Relaxed point defects in Lu2MgSe4 (Fd-3m)

Each is one defect in a periodic cell, named by the atoms that it adds and removes. Nearby atoms may have rearranged, and its site needn't be the most stable one. Unless it was free, the lattice is the bulk crystal's, which may come from another functional.

Lu in place of one Se atom (Lu17Mg8Se31, charge +2, atomic moments summing to 0.5 μB), loosely relaxed in r2SCAN:
56
Lattice="0 11.4557 0 -11.4557 0 0 0 0 11.4557" pbc="T T T"
Se -8.693 0.064 0.003
Se -11.392 2.764 0.003
Lu -2.877 8.58 0.015
Lu -0.061 11.395 0.043
Mg -4.339 1.434 1.422
Mg -10.022 7.118 1.422
Se -5.697 5.761 2.729
Se -11.434 0.022 2.811
Lu -8.652 0.051 2.775
Lu -11.407 2.804 2.775
Lu -2.881 5.687 2.758
Se -2.969 8.487 2.792
Lu -5.77 8.576 2.758
Se -2.762 2.884 2.884
Se -0.056 5.608 2.897
Se -8.573 8.694 2.885
Se -5.848 11.4 2.897
Mg -1.482 9.975 4.248
Lu -8.525 2.931 5.269
Mg -5.926 5.532 5.284
Se -8.55 0.039 5.635
Se -11.418 2.907 5.635
Se -2.97 5.624 5.617
Se -8.615 5.732 5.65
Se -5.833 8.485 5.617
Se -5.725 2.842 5.651
Lu -2.833 2.789 5.655
Lu -0.088 5.749 5.668
Lu -8.667 8.624 5.656
Lu -5.708 11.369 5.668
Se -2.942 0.018 5.779
Se -11.439 8.515 5.778
Mg -10.231 1.225 7.293
Mg -4.2 7.257 7.262
Se -8.553 2.905 8.395
Se -5.732 0.029 8.454
Lu -5.699 2.816 8.539
Se -2.931 2.785 8.452
Se -5.826 5.631 8.459
Se -11.428 5.724 8.454
Lu -8.642 5.758 8.539
Se -8.671 8.525 8.452
Lu -0.014 8.517 8.613
Lu -2.938 11.442 8.614
Se -2.787 8.669 8.69
Se -0.166 11.29 8.717
Mg -1.455 4.261 9.998
Mg -7.195 10.002 9.998
Lu -8.634 2.821 11.296
Se -5.855 2.894 11.322
Se -8.562 5.601 11.322
Lu -5.756 5.7 11.388
Se -2.968 5.762 11.435
Se -5.695 8.488 11.436
Se -0.074 8.596 11.403
Se -2.86 11.383 11.404

Lu in place of one Se atom (Lu17Mg8Se31, charge +4, atomic moments summing to 0.3 μB), relaxed in r2SCAN:
56
Lattice="0 11.4557 0 -11.4557 0 0 0 0 11.4557" pbc="T T T"
Se -2.909 5.776 0.03
Se -5.725 8.421 0.048
Se -11.379 2.821 0.07
Se -8.535 5.575 0.097
Se -8.689 11.449 0.083
Mg -10.284 7.242 1.153
Mg -4.373 1.372 1.41
Lu -0.148 2.729 2.826
Se -5.705 5.637 2.841
Lu -2.81 5.675 2.788
Lu -5.643 8.536 2.825
Se -2.896 8.451 2.788
Lu -8.656 11.041 2.812
Se -11.375 11.454 2.768
Se -2.853 2.901 2.882
Se -11.352 5.581 2.912
Se -8.551 8.269 2.899
Se -5.897 11.295 2.882
Lu -8.46 5.392 2.992
Mg -1.435 9.988 4.295
Se -0.074 2.884 5.594
Mg -5.872 5.277 5.561
Se -2.969 5.61 5.627
Se -5.82 8.432 5.629
Se -8.571 11.284 5.566
Se -5.716 2.714 5.737
Lu -2.903 2.735 5.704
Se -8.611 5.63 5.744
Se -11.399 8.422 5.722
Lu -5.757 11.37 5.694
Se -2.972 11.426 5.749
Lu -0.116 5.651 5.798
Lu -8.621 8.528 5.813
Mg -10.045 1.371 7.079
Mg -4.183 7.281 7.272
Se -2.963 2.799 8.488
Se -5.825 5.606 8.479
Se -11.421 5.771 8.54
Lu -0.01 8.621 8.512
Se -5.701 11.421 8.479
Lu -2.882 0.018 8.568
Lu -5.746 2.73 8.551
Se -8.567 2.887 8.603
Lu -8.664 5.661 8.637
Se -8.659 8.438 8.557
Se -0.075 11.403 8.599
Se -2.77 8.698 8.675
Mg -1.46 4.22 9.991
Mg -7.162 9.989 10.019
Lu -8.623 2.724 11.311
Lu -5.649 5.65 11.332
Se -0.167 8.739 11.283
Lu -0.069 0.047 11.385
Se -5.856 2.884 11.38
Lu -2.937 8.625 11.436
Se -2.854 11.407 11.376

Lu in place of one Mg atom (Lu17Mg7Se32, charge +1), loosely relaxed in r2SCAN:
56
Lattice="0 11.4557 0 -11.4557 0 0 0 0 11.4557" pbc="T T T"
Se -8.657 0.056 0.051
Se -11.403 2.802 0.05
Se -2.92 5.794 0.054
Se -5.664 8.538 0.054
Mg -4.286 1.422 1.418
Mg -10.037 7.172 1.418
Se -11.402 0.056 2.801
Se -8.699 2.759 2.751
Lu -0.063 2.845 2.839
Lu -2.806 5.747 2.842
Se -5.627 5.833 2.758
Se -2.922 8.536 2.798
Lu -5.712 8.655 2.843
Lu -8.612 11.396 2.841
Se -2.835 2.937 2.936
Se -0.031 5.656 2.935
Se -8.522 8.623 2.935
Se -5.802 11.429 2.936
Lu -7.167 4.292 4.299
Mg -1.435 10.024 4.293
Lu -2.803 2.844 5.748
Se -0.029 2.939 5.651
Se -2.837 5.655 5.653
Lu -0.064 5.752 5.747
Se -5.803 8.622 5.654
Lu -8.613 8.657 5.746
Se -8.518 11.431 5.653
Lu -5.707 11.394 5.747
Se -2.918 0.055 5.79
Se -5.619 2.758 5.831
Se -8.699 5.841 5.831
Se -11.402 8.541 5.789
Mg -10.037 1.422 7.171
Mg -4.285 7.173 7.171
Se -5.666 0.054 8.536
Se -2.917 2.801 8.537
Se -11.403 5.791 8.537
Se -8.656 8.54 8.535
Se -8.518 2.94 8.618
Se -5.804 5.655 8.618
Lu -0.006 8.597 8.596
Lu -2.861 11.453 8.596
Lu -5.706 2.844 8.651
Lu -8.614 5.751 8.65
Se -2.804 8.656 8.652
Se -0.063 11.395 8.653
Mg -1.434 4.298 10.023
Mg -7.161 10.024 10.023
Lu -8.615 2.845 11.392
Se -5.804 2.938 11.424
Se -8.52 5.655 11.423
Lu -5.709 5.749 11.393
Lu -2.86 8.599 11.449
Se -0.063 8.656 11.394
Se -2.803 11.395 11.393
Lu -0.006 11.453 11.45

Mg in place of one Se atom (Lu16Mg9Se31, charge +2), loosely relaxed in r2SCAN:
56
Lattice="0 11.4557 0 -11.4557 0 0 0 0 11.4557" pbc="T T T"
Se -2.964 5.781 -0.001
Se -5.674 8.489 0
Lu -2.853 8.602 0.013
Se -8.656 0.062 0.056
Se -11.394 2.798 0.053
Mg -4.352 1.394 1.385
Mg -10.063 7.108 1.383
Se -11.401 0.052 2.791
Lu -0.113 2.817 2.821
Se -5.764 5.694 2.795
Lu -2.912 5.695 2.78
Lu -5.757 8.544 2.783
Se -2.961 8.491 2.799
Lu -8.634 11.347 2.825
Se -2.858 2.897 2.879
Se -0.092 5.614 2.898
Se -8.557 8.602 2.878
Se -5.841 11.361 2.898
Mg -8.088 3.476 3.634
Mg -1.453 10.001 4.266
Mg -5.957 5.486 5.457
Se -0.11 2.901 5.614
Se -8.645 5.647 5.648
Se -2.986 5.639 5.627
Se -5.815 8.47 5.627
Se -8.554 11.343 5.616
Se -5.796 2.808 5.662
Lu -2.929 2.796 5.682
Lu -0.07 5.699 5.691
Lu -8.654 8.528 5.681
Lu -5.756 11.4 5.689
Se -2.971 0.018 5.763
Se -11.434 8.482 5.761
Mg -10.07 1.386 7.108
Mg -4.176 7.283 7.283
Se -5.683 0.011 8.476
Lu -5.765 2.791 8.531
Se -2.973 2.81 8.473
Se -5.824 5.632 8.456
Lu -8.664 5.686 8.532
Se -11.443 5.77 8.475
Se -8.643 8.478 8.472
Lu -2.862 0.02 8.586
Se -8.571 2.883 8.607
Lu -11.434 8.592 8.584
Se -0.063 11.391 8.634
Se -2.751 8.702 8.69
Mg -1.451 4.265 9.996
Mg -7.188 10.004 9.998
Se -5.838 2.909 11.342
Se -8.545 5.618 11.342
Lu -8.625 2.83 11.358
Lu -5.749 5.704 11.397
Se -0.053 8.642 11.384
Se -2.813 11.402 11.386
Lu -0.013 11.442 11.432

Mg in place of one Se atom (Lu16Mg9Se31, charge +4), loosely relaxed in r2SCAN:
56
Lattice="0 11.4557 0 -11.4557 0 0 0 0 11.4557" pbc="T T T"
Se -8.672 0.087 0.04
Se -11.37 2.784 0.04
Se -2.967 5.77 0
Se -5.687 8.488 0.001
Lu -2.868 8.589 0.013
Lu -0.052 11.405 0.025
Mg -4.425 1.375 1.355
Mg -10.082 7.032 1.355
Lu -0.382 2.825 2.733
Se -5.708 5.749 2.745
Lu -8.629 11.07 2.735
Se -11.343 0.112 2.822
Lu -2.918 5.751 2.77
Lu -5.706 8.538 2.772
Se -2.93 8.526 2.807
Se -3.015 2.915 2.93
Se -0.099 5.56 2.882
Se -8.54 8.437 2.929
Se -5.895 11.357 2.881
Mg -1.432 10.024 4.26
Mg -5.893 5.557 5.31
Se -8.527 0.114 5.515
Se -11.331 2.928 5.511
Se -2.96 5.656 5.633
Se -5.799 8.495 5.634
Se -5.749 2.843 5.686
Lu -2.868 2.835 5.728
Se -8.611 5.719 5.686
Lu -0.074 5.782 5.656
Lu -8.62 8.597 5.728
Lu -5.676 11.379 5.654
Se -2.913 0.07 5.779
Mg -8.38 3.099 5.758
Se -11.386 8.543 5.78
Mg -10.3 1.151 7.117
Mg -4.188 7.268 7.317
Se -8.579 2.875 8.346
Se -5.715 0.049 8.436
Se -11.409 5.743 8.437
Se -2.897 2.805 8.489
Se -5.826 5.633 8.472
Se -8.653 8.559 8.489
Lu -5.651 2.828 8.554
Lu -8.63 5.806 8.555
Lu -0.005 8.542 8.626
Lu -2.915 11.453 8.626
Se -2.764 8.694 8.697
Se -0.136 11.322 8.723
Mg -1.425 4.313 10.013
Mg -7.143 10.031 10.014
Lu -8.659 2.799 11.033
Se -5.917 2.889 11.319
Se -8.565 5.541 11.32
Lu -5.751 5.703 11.397
Se -0.057 8.622 11.42
Se -2.836 11.4 11.42

Mg in place of one Se atom (Lu16Mg9Se31, charge +3, atomic moments summing to 0.3 μB), relaxed in r2SCAN:
56
Lattice="0 11.4557 0 -11.4557 0 0 0 0 11.4557" pbc="T T T"
Se -2.984 5.769 0.017
Se -5.687 8.472 0.017
Lu -2.862 8.594 0.021
Se -8.66 0.065 0.058
Se -11.391 2.797 0.058
Mg -4.391 1.355 1.351
Mg -10.101 7.064 1.351
Se -11.39 0.067 2.795
Lu -0.269 2.806 2.8
Se -5.805 5.652 2.838
Lu -2.921 5.7 2.791
Lu -5.757 8.536 2.792
Se -2.976 8.481 2.811
Lu -8.651 11.186 2.801
Se -2.956 2.895 2.886
Se -0.113 5.579 2.894
Se -8.561 8.499 2.884
Se -5.878 11.344 2.892
Mg -7.636 3.818 3.829
Mg -1.453 10.003 4.274
Se -5.807 2.838 5.645
Se -0.12 2.898 5.573
Se -8.617 5.65 5.646
Mg -5.849 5.602 5.586
Se -2.993 5.651 5.643
Se -5.806 8.463 5.643
Se -8.559 11.338 5.574
Lu -2.925 2.801 5.696
Lu -0.08 5.693 5.688
Lu -8.654 8.531 5.694
Lu -5.764 11.374 5.687
Se -2.983 0.028 5.758
Se -11.428 8.474 5.759
Mg -10.101 1.356 7.059
Mg -4.138 7.321 7.324
Se -5.689 0.022 8.468
Lu -5.759 2.796 8.53
Se -2.978 2.821 8.475
Se -8.566 2.889 8.499
Se -5.81 5.647 8.456
Lu -8.661 5.697 8.531
Se -11.434 5.768 8.469
Se -8.636 8.478 8.474
Lu -2.862 0.03 8.584
Lu -11.427 8.595 8.585
Se -0.061 11.396 8.635
Se -2.732 8.724 8.714
Mg -1.453 4.278 9.999
Mg -7.178 10.003 10
Lu -8.65 2.807 11.189
Se -5.878 2.898 11.337
Se -8.557 5.578 11.337
Lu -5.763 5.692 11.37
Se -0.06 8.641 11.389
Se -2.817 11.396 11.388
Lu -0.023 11.435 11.43

One interstitial Mg atom (Lu32Mg17Se64, charge +2), relaxed in r2SCAN:
113
Lattice="-11.4557 0 11.4557 0 11.4557 11.4557 -11.4557 11.4557 0" pbc="T T T"
Lu -5.728 5.729 0
Se -5.665 5.717 2.802
Se -11.462 11.517 2.802
Se -2.797 2.924 2.934
Lu -2.862 5.728 2.868
Lu -5.775 8.486 2.912
Lu -8.692 11.406 2.913
Se -8.575 8.606 2.953
Mg -7.176 4.279 4.312
Mg -12.903 10.007 4.313
Lu -5.714 0.009 5.722
Lu -2.828 2.893 5.716
Se -2.765 5.685 5.674
Se -5.817 8.606 5.712
Se -8.576 11.366 5.713
Se -11.495 14.417 5.674
Se -5.631 2.818 5.801
Se -8.67 5.76 5.807
Se -11.423 8.512 5.808
Lu -8.616 8.567 5.752
Lu -5.776 11.407 5.83
Se -14.363 11.548 5.806
Mg -4.284 7.149 7.169
Mg -10.034 12.898 7.172
Se -11.253 17.383 8.392
Se -11.399 5.785 8.536
Se -17.109 11.533 8.533
Lu -5.747 2.865 8.569
Lu -8.596 5.717 8.603
Se -8.67 8.513 8.559
Lu -11.466 8.587 8.604
Se -2.765 8.643 8.633
Lu -14.322 11.436 8.575
Lu -2.862 11.45 8.589
Se -5.665 11.516 8.599
Se -8.535 14.417 8.633
Se -8.516 2.909 8.685
Se -5.786 5.652 8.667
Se -14.274 8.667 8.688
Se -11.534 11.399 8.669
Se -14.333 14.307 8.659
Mg -12.665 16 9.785
Mg -12.886 4.295 10.024
Mg -18.604 10.034 10.035
Mg -7.176 10.008 10.04
Se -8.516 5.634 11.41
Lu -2.829 8.599 11.424
Se -11.55 8.669 11.411
Se -2.798 11.382 11.393
Se -14.309 11.523 11.446
Se -17.116 14.335 11.439
Lu -8.58 14.35 11.422
Se -5.798 14.38 11.392
Se -8.535 17.14 11.358
Se -11.495 20.1 11.358
Se -11.384 2.8 11.519
Lu -5.747 5.749 11.455
Se -14.381 5.798 11.52
Se -5.633 8.518 11.502
Lu -14.352 8.58 11.491
Lu -11.438 11.438 11.456
Lu -22.906 11.452 11.455
Se -8.668 11.549 11.5
Lu -20.057 14.286 11.487
Mg -14.304 14.303 11.455
Se -11.525 14.31 11.467
Se -14.335 17.116 11.471
Se -17.141 8.536 11.553
Se -20.1 11.496 11.554
Mg -10.007 7.177 12.871
Mg -4.294 12.886 12.887
Mg -10.033 18.603 12.876
Mg -16 12.665 13.127
Se -11.397 11.534 14.243
Se -8.666 14.274 14.224
Se -17.106 17.241 14.243
Se -14.364 19.971 14.227
Se -11.516 5.666 14.312
Se -14.416 8.535 14.28
Lu -5.716 8.596 14.31
Lu -8.586 11.466 14.307
Se -20.097 14.221 14.278
Lu -22.903 14.319 14.324
Se -14.305 14.332 14.252
Lu -11.434 14.321 14.338
Lu -14.319 17.201 14.338
Se -8.513 8.671 14.352
Se -5.783 11.399 14.376
Se -11.531 17.108 14.378
Se -17.381 11.252 14.519
Mg -12.898 10.035 15.74
Mg -18.604 15.741 15.742
Lu -11.406 5.775 17.081
Se -8.511 11.423 17.103
Se -11.548 14.364 17.107
Se -14.273 17.087 17.108
Se -17.215 20.125 17.106
Se -11.366 8.576 17.199
Lu -8.568 8.616 17.159
Se -14.417 11.494 17.239
Se -17.14 14.221 17.236
Lu -14.35 14.284 17.195
Lu -11.466 17.172 17.189
Se -20.062 17.273 17.199
Mg -10.006 12.903 18.597
Mg -15.733 18.631 18.6
Lu -11.406 8.695 19.999
Lu -17.183 14.318 20.043
Se -14.379 14.254 19.977
Lu -19.943 17.231 19.999
Se -20.062 20.031 19.958
Se -11.516 11.463 20.108
Se -17.173 17.121 20.11

Mg in place of one Lu atom (Lu31Mg17Se64, charge -1), relaxed in r2SCAN:
112
Lattice="-11.4557 0 11.4557 0 11.4557 11.4557 -11.4557 11.4557 0" pbc="T T T"
Mg 0 0.001 0
Lu -5.727 5.728 -0.001
Lu -0.017 2.823 2.822
Se -5.666 5.79 2.801
Lu -8.634 11.439 2.821
Se -11.403 11.51 2.756
Se -2.826 2.926 2.926
Se -8.53 8.63 2.926
Mg -7.158 4.297 4.296
Mg -12.857 10.054 4.267
Lu -5.726 0 5.728
Lu -11.454 5.728 5.728
Se -2.806 5.669 5.669
Lu -8.593 8.598 5.725
Se -5.786 8.648 5.669
Se -8.531 11.39 5.658
Lu -5.727 11.456 5.728
Lu -14.312 14.318 5.724
Se -11.52 14.38 5.659
Se -5.666 2.802 5.79
Se -8.653 5.79 5.79
Se -11.399 8.534 5.791
Se -14.377 11.512 5.79
Mg -10.023 12.887 7.14
Mg -4.279 7.175 7.176
Se -11.398 5.79 8.533
Se -8.65 8.534 8.535
Se -17.12 11.512 8.533
Se -5.658 11.521 8.531
Se -14.377 14.26 8.534
Se -11.389 17.253 8.531
Se -8.529 2.926 8.63
Lu -8.592 5.724 8.598
Se -5.786 5.669 8.649
Lu -11.451 8.592 8.593
Lu -14.318 11.459 8.593
Lu -17.186 14.318 8.598
Lu -5.723 14.313 8.593
Lu -8.597 17.188 8.593
Se -14.257 8.653 8.653
Se -2.79 8.664 8.665
Se -11.512 11.399 8.652
Se -8.534 14.377 8.651
Mg -7.139 10.023 10.024
Mg -12.886 15.772 10.023
Mg -12.857 4.268 10.053
Mg -18.644 10.054 10.053
Lu -8.632 2.823 11.438
Se -8.529 5.659 11.39
Se -11.512 8.652 11.399
Se -14.258 11.399 11.398
Se -2.755 11.401 11.404
Se -17.251 14.38 11.39
Se -5.789 14.378 11.399
Se -8.532 17.121 11.399
Se -11.507 20.154 11.402
Se -11.401 2.758 11.508
Lu -5.725 5.728 11.455
Se -14.377 5.79 11.512
Se -17.12 8.534 11.511
Se -5.657 8.531 11.521
Lu -14.318 8.593 11.459
Se -20.155 11.51 11.508
Lu -11.454 11.456 11.455
Se -8.651 11.513 11.513
Se -11.398 14.26 11.512
Lu -8.591 14.318 11.451
Se -14.378 17.252 11.522
Lu -14.275 20.087 11.473
Mg -10.022 7.14 12.888
Mg -15.77 12.887 12.888
Mg -4.266 12.857 12.857
Mg -10.052 18.643 12.858
Se -20.119 14.247 14.246
Lu -14.313 5.725 14.318
Se -14.376 8.535 14.259
Lu -17.187 8.599 14.317
Lu -5.721 8.594 14.313
Se -11.397 11.513 14.259
Lu -8.591 11.452 14.318
Lu -11.458 14.319 14.318
Se -8.652 14.258 14.257
Se -17.123 17.243 14.262
Lu -14.317 17.186 14.314
Se -14.379 19.985 14.281
Se -11.52 5.659 14.379
Se -8.532 8.652 14.376
Se -17.253 11.391 14.38
Se -5.788 11.399 14.378
Se -14.259 14.377 14.377
Se -11.511 17.121 14.378
Mg -18.63 15.736 15.735
Mg -12.887 10.025 15.771
Se -8.532 11.4 17.12
Se -11.51 14.378 17.12
Se -14.256 17.122 17.122
Se -17.243 20.109 17.121
Lu -11.455 5.728 17.183
Lu -8.596 8.594 17.186
Se -17.123 14.263 17.242
Lu -14.316 14.313 17.187
Se -20.103 17.243 17.242
Se -11.389 8.532 17.252
Se -14.379 11.521 17.252
Mg -10.052 12.858 18.644
Mg -15.751 18.614 18.615
Se -14.38 14.281 19.985
Se -20.084 19.986 19.984
Lu -14.277 11.472 20.089
Se -17.244 17.122 20.11
Lu -22.893 20.09 20.088
Se -11.507 11.403 20.155

One Mg vacancy (Lu32Mg15Se64, charge -2), relaxed in r2SCAN:
111
Lattice="-11.4557 0 11.4557 0 11.4557 11.4557 -11.4557 11.4557 0" pbc="T T T"
Se -5.666 5.789 2.802
Se -11.409 11.503 2.797
Se -2.784 2.919 2.917
Lu -2.856 5.716 2.875
Lu -5.739 8.599 2.875
Se -8.536 8.67 2.917
Mg -7.159 4.298 4.294
Mg -12.886 10.026 4.296
Lu -2.857 2.878 5.713
Se -2.786 5.675 5.672
Lu -8.577 8.599 5.714
Se -5.781 8.671 5.672
Se -8.531 11.388 5.667
Se -11.524 14.381 5.667
Se -5.667 2.804 5.786
Se -8.651 5.789 5.787
Se -11.389 8.528 5.789
Se -14.384 11.522 5.788
Mg -10.002 12.91 7.138
Mg -4.299 7.156 7.153
Se -11.389 5.792 8.525
Se -8.653 8.528 8.525
Se -17.12 11.522 8.525
Se -5.662 11.503 8.545
Se -14.383 14.259 8.526
Se -11.41 17.251 8.545
Lu -5.74 2.878 8.596
Lu -8.578 5.716 8.597
Se -14.262 8.65 8.647
Lu -11.453 8.593 8.589
Se -11.511 11.401 8.647
Lu -14.319 11.458 8.589
Se -8.536 2.92 8.669
Se -5.781 5.675 8.668
Se -2.802 8.655 8.651
Se -8.532 14.381 8.66
Mg -12.886 4.301 10.022
Mg -18.611 10.026 10.023
Mg -7.16 10.026 10.021
Mg -12.886 15.751 10.022
Se -8.531 5.67 11.386
Se -11.511 8.65 11.398
Se -14.261 11.4 11.397
Se -2.802 11.397 11.393
Lu -8.577 14.333 11.448
Se -17.241 14.38 11.385
Se -5.78 14.375 11.375
Se -8.536 17.13 11.377
Lu -5.739 17.171 11.448
Se -11.515 20.111 11.394
Lu -11.453 0.004 11.455
Se -11.41 2.802 11.499
Se -14.384 5.792 11.52
Se -17.12 8.528 11.52
Se -5.662 8.548 11.499
Lu -14.318 8.593 11.454
Lu -2.864 8.593 11.455
Se -20.11 11.503 11.499
Lu -11.453 11.458 11.454
Se -8.653 11.522 11.519
Lu -20.054 14.314 11.53
Se -11.389 14.259 11.519
Lu -17.174 17.193 11.527
Se -14.363 17.25 11.5
Mg -10.002 7.141 12.907
Mg -15.77 12.909 12.906
Mg -4.3 12.894 12.892
Mg -10.017 18.612 12.891
Se -20.12 14.245 14.244
Se -17.104 17.259 14.241
Se -14.384 8.527 14.256
Lu -8.577 11.45 14.331
Lu -20.053 11.53 14.309
Se -11.389 11.522 14.255
Lu -22.834 14.314 14.309
Lu -11.46 14.334 14.332
Se -8.65 14.26 14.258
Lu -14.39 17.193 14.31
Lu -17.174 19.973 14.31
Se -14.363 20.004 14.254
Se -11.523 5.671 14.378
Se -8.531 8.661 14.378
Se -17.241 11.388 14.377
Se -5.781 11.378 14.373
Se -14.249 14.38 14.377
Se -11.532 17.131 14.373
Mg -12.887 10.026 15.747
Se -8.536 11.379 17.127
Se -11.532 14.375 17.128
Se -14.249 17.126 17.122
Se -17.242 20.117 17.123
Se -11.411 8.55 17.247
Lu -17.174 11.531 17.189
Se -14.363 11.503 17.246
Lu -5.739 11.45 17.169
Lu -14.394 14.314 17.19
Lu -22.838 17.195 17.19
Lu -11.461 17.172 17.17
Lu -20.055 19.975 17.191
Se -17.109 14.246 17.255
Se -20.124 17.26 17.26
Mg -10.017 12.894 18.609
Mg -15.77 18.597 18.593
Lu -11.453 8.594 20.045
Lu -14.319 11.459 20.044
Lu -17.174 14.314 19.97
Se -14.363 14.257 20.001
Lu -20.054 17.194 19.975
Se -20.111 20.006 20.002
Se -11.515 11.398 20.107
Se -17.242 17.126 20.115
